Relaxed surfaces of Ce2Si3 (Imm2)

Miller indices refer to the conventional cell with roughly a = 4.0 Å, b = 4.2 Å, c = 14.1 Å. A slab's termination, or an adsorbate's site, needn't be the most stable one. Unless it was free, the lattice is the bulk crystal's, which may come from another functional.

A (001) slab (16 Ce and 24 Si atoms), relaxed in RPBE with the first 24 atoms held:
40
Lattice="7.9266 0 0 -0.0003 8.3822 0 0 0 29.6977" pbc="T T F"
Si 0 2.099 11.18
Si 3.964 2.1 11.18
Si 0 6.29 11.18
Si 3.964 6.291 11.18
Si 1.982 2.099 12.496
Si 5.945 2.099 12.498
Si 1.982 6.29 12.496
Si 5.945 6.29 12.498
Ce 0.001 0.004 13.614
Ce 3.963 0.004 13.614
Ce 0.001 4.195 13.614
Ce 3.963 4.195 13.614
Si 1.982 2.099 14.848
Si 5.945 2.099 14.849
Si 1.982 6.29 14.848
Si 5.945 6.29 14.849
Ce 0.001 2.102 17.196
Ce 3.964 2.101 17.193
Ce 0.001 6.293 17.196
Ce 3.964 6.292 17.193
Si 1.983 0.006 18.238
Si 5.945 0.006 18.239
Si 1.982 4.197 18.238
Si 5.945 4.197 18.239
Si 0.003 2.099 8.89
Si 3.966 6.29 8.889
Ce 1.983 0.004 10.146
Ce 5.946 0.004 10.145
Ce 1.983 4.195 10.147
Ce 5.946 4.195 10.144
Si 7.926 0.004 19.548
Si 3.961 0.004 19.639
Si 3.961 4.195 19.55
Si 7.925 4.195 19.637
Ce 1.977 2.098 20.678
Ce 5.941 2.1 20.676
Ce 1.977 6.291 20.676
Ce 5.941 6.29 20.678
Si 7.921 0.004 21.868
Si 3.957 4.195 21.869

A (001) slab (16 Ce and 24 Si atoms), relaxed in RPBE with the first 30 atoms held:
40
Lattice="7.9266 0 0 -0.0003 8.3822 0 0 0 29.6977" pbc="T T F"
Si 7.921 0.004 6.579
Si 3.957 4.195 6.579
Ce 1.977 2.098 7.77
Ce 5.941 2.1 7.771
Ce 1.977 6.291 7.771
Ce 5.941 6.29 7.77
Si 3.961 0.004 8.808
Si 7.925 4.195 8.81
Si 7.926 0.004 8.899
Si 3.961 4.195 8.897
Si 1.983 0.006 10.209
Si 5.945 0.006 10.209
Si 1.982 4.197 10.209
Si 5.945 4.197 10.209
Ce 0.001 2.102 11.252
Ce 3.964 2.101 11.255
Ce 0.001 6.293 11.252
Ce 3.964 6.292 11.255
Si 1.982 2.099 13.599
Si 5.945 2.099 13.598
Si 1.982 6.29 13.599
Si 5.945 6.29 13.598
Ce 0.001 0.004 14.834
Ce 3.963 0.004 14.834
Ce 0.001 4.195 14.834
Ce 3.963 4.195 14.834
Si 5.945 2.099 15.95
Si 5.945 6.29 15.95
Si 1.982 2.099 15.952
Si 1.982 6.29 15.952
Si 0 2.099 17.184
Si 3.964 6.29 17.184
Si 3.964 2.099 17.288
Si 0 6.29 17.287
Ce 1.982 0.004 18.286
Ce 5.945 0.003 18.288
Ce 1.982 4.195 18.286
Ce 5.945 4.195 18.289
Si 0.001 2.099 19.492
Si 3.964 6.291 19.492

A (001) slab with N added as an adsorbate (16 Ce, 1 N and 24 Si atoms, net moment 1.9 μB), relaxed in RPBE with the first 30 atoms held:
41
Lattice="7.9266 0 0 -0.0003 8.3822 0 0 0 29.6977" pbc="T T F"
Si 0.003 2.099 7.64
Si 3.966 6.29 7.639
Ce 1.983 0.004 8.896
Ce 5.946 0.004 8.895
Ce 1.983 4.195 8.897
Ce 5.946 4.195 8.894
Si 0 2.099 9.93
Si 3.964 2.1 9.93
Si 0 6.29 9.93
Si 3.964 6.291 9.93
Si 1.982 2.099 11.246
Si 5.945 2.099 11.248
Si 1.982 6.29 11.246
Si 5.945 6.29 11.248
Ce 0.001 0.004 12.364
Ce 3.963 0.004 12.364
Ce 0.001 4.195 12.364
Ce 3.963 4.195 12.364
Si 1.982 2.099 13.598
Si 5.945 2.099 13.599
Si 1.982 6.29 13.598
Si 5.945 6.29 13.599
Ce 0.001 2.102 15.946
Ce 3.964 2.101 15.943
Ce 0.001 6.293 15.946
Ce 3.964 6.292 15.943
Si 1.983 0.006 16.988
Si 5.945 0.006 16.989
Si 1.982 4.197 16.988
Si 5.945 4.197 16.989
Si 0.001 0.061 18.252
Si 3.964 4.227 18.311
Si 0.001 4.172 18.352
Si 3.964 8.359 18.421
Ce 2.008 2.101 19.421
Ce 5.92 2.101 19.421
Ce 1.849 6.274 19.587
Ce 6.078 6.274 19.587
Si 3.964 4.175 20.63
Si 0.001 0.065 20.67
N 0 6.669 20.779

A (001) slab with N added as an adsorbate (16 Ce, 1 N and 24 Si atoms, net moment 0.6 μB), relaxed in RPBE with the first 30 atoms held:
41
Lattice="7.9266 0 0 -0.0003 8.3822 0 0 0 29.6977" pbc="T T F"
Si 7.921 0.004 6.579
Si 3.957 4.195 6.579
Ce 1.977 2.098 7.77
Ce 5.941 2.1 7.771
Ce 1.977 6.291 7.771
Ce 5.941 6.29 7.77
Si 3.961 0.004 8.808
Si 7.925 4.195 8.81
Si 7.926 0.004 8.899
Si 3.961 4.195 8.897
Si 1.983 0.006 10.209
Si 5.945 0.006 10.209
Si 1.982 4.197 10.209
Si 5.945 4.197 10.209
Ce 0.001 2.102 11.252
Ce 3.964 2.101 11.255
Ce 0.001 6.293 11.252
Ce 3.964 6.292 11.255
Si 1.982 2.099 13.599
Si 5.945 2.099 13.598
Si 1.982 6.29 13.599
Si 5.945 6.29 13.598
Ce 0.001 0.004 14.834
Ce 3.963 0.004 14.834
Ce 0.001 4.195 14.834
Ce 3.963 4.195 14.834
Si 5.945 2.099 15.95
Si 5.945 6.29 15.95
Si 1.982 2.099 15.952
Si 1.982 6.29 15.952
Si 3.964 6.24 17.143
Si 0 2.055 17.196
Si 3.964 2.126 17.252
Si 0 6.329 17.311
Ce 1.953 4.196 18.282
Ce 5.975 4.195 18.28
Ce 2.117 0.018 18.458
Ce 5.809 0.018 18.457
Si 0.002 2.121 19.503
Si 3.961 6.226 19.55
N 3.962 8 19.665

A (001) slab with N added as an adsorbate (16 Ce, 1 N and 24 Si atoms, net moment 0.1 μB), relaxed in RPBE with the first 30 atoms held:
41
Lattice="7.9266 0 0 -0.0003 8.3822 0 0 0 29.6977" pbc="T T F"
Si 0.003 2.099 7.64
Si 3.966 6.29 7.639
Ce 1.983 0.004 8.896
Ce 5.946 0.004 8.895
Ce 1.983 4.195 8.897
Ce 5.946 4.195 8.894
Si 0 2.099 9.93
Si 3.964 2.1 9.93
Si 0 6.29 9.93
Si 3.964 6.291 9.93
Si 1.982 2.099 11.246
Si 5.945 2.099 11.248
Si 1.982 6.29 11.246
Si 5.945 6.29 11.248
Ce 0.001 0.004 12.364
Ce 3.963 0.004 12.364
Ce 0.001 4.195 12.364
Ce 3.963 4.195 12.364
Si 1.982 2.099 13.598
Si 5.945 2.099 13.599
Si 1.982 6.29 13.598
Si 5.945 6.29 13.599
Ce 0.001 2.102 15.946
Ce 3.964 2.101 15.943
Ce 0.001 6.293 15.946
Ce 3.964 6.292 15.943
Si 1.983 0.006 16.988
Si 5.945 0.006 16.989
Si 1.982 4.197 16.988
Si 5.945 4.197 16.989
Si 0.038 0.006 18.246
Si 3.93 0.005 18.347
Si 3.98 4.197 18.314
Si 7.907 4.197 18.416
Ce 1.98 2.126 19.41
Ce 1.98 6.267 19.41
Ce 5.915 1.934 19.622
Ce 5.916 6.46 19.622
Si 3.927 4.197 20.636
Si 0.101 0.006 20.671
N 6.242 0.005 20.716
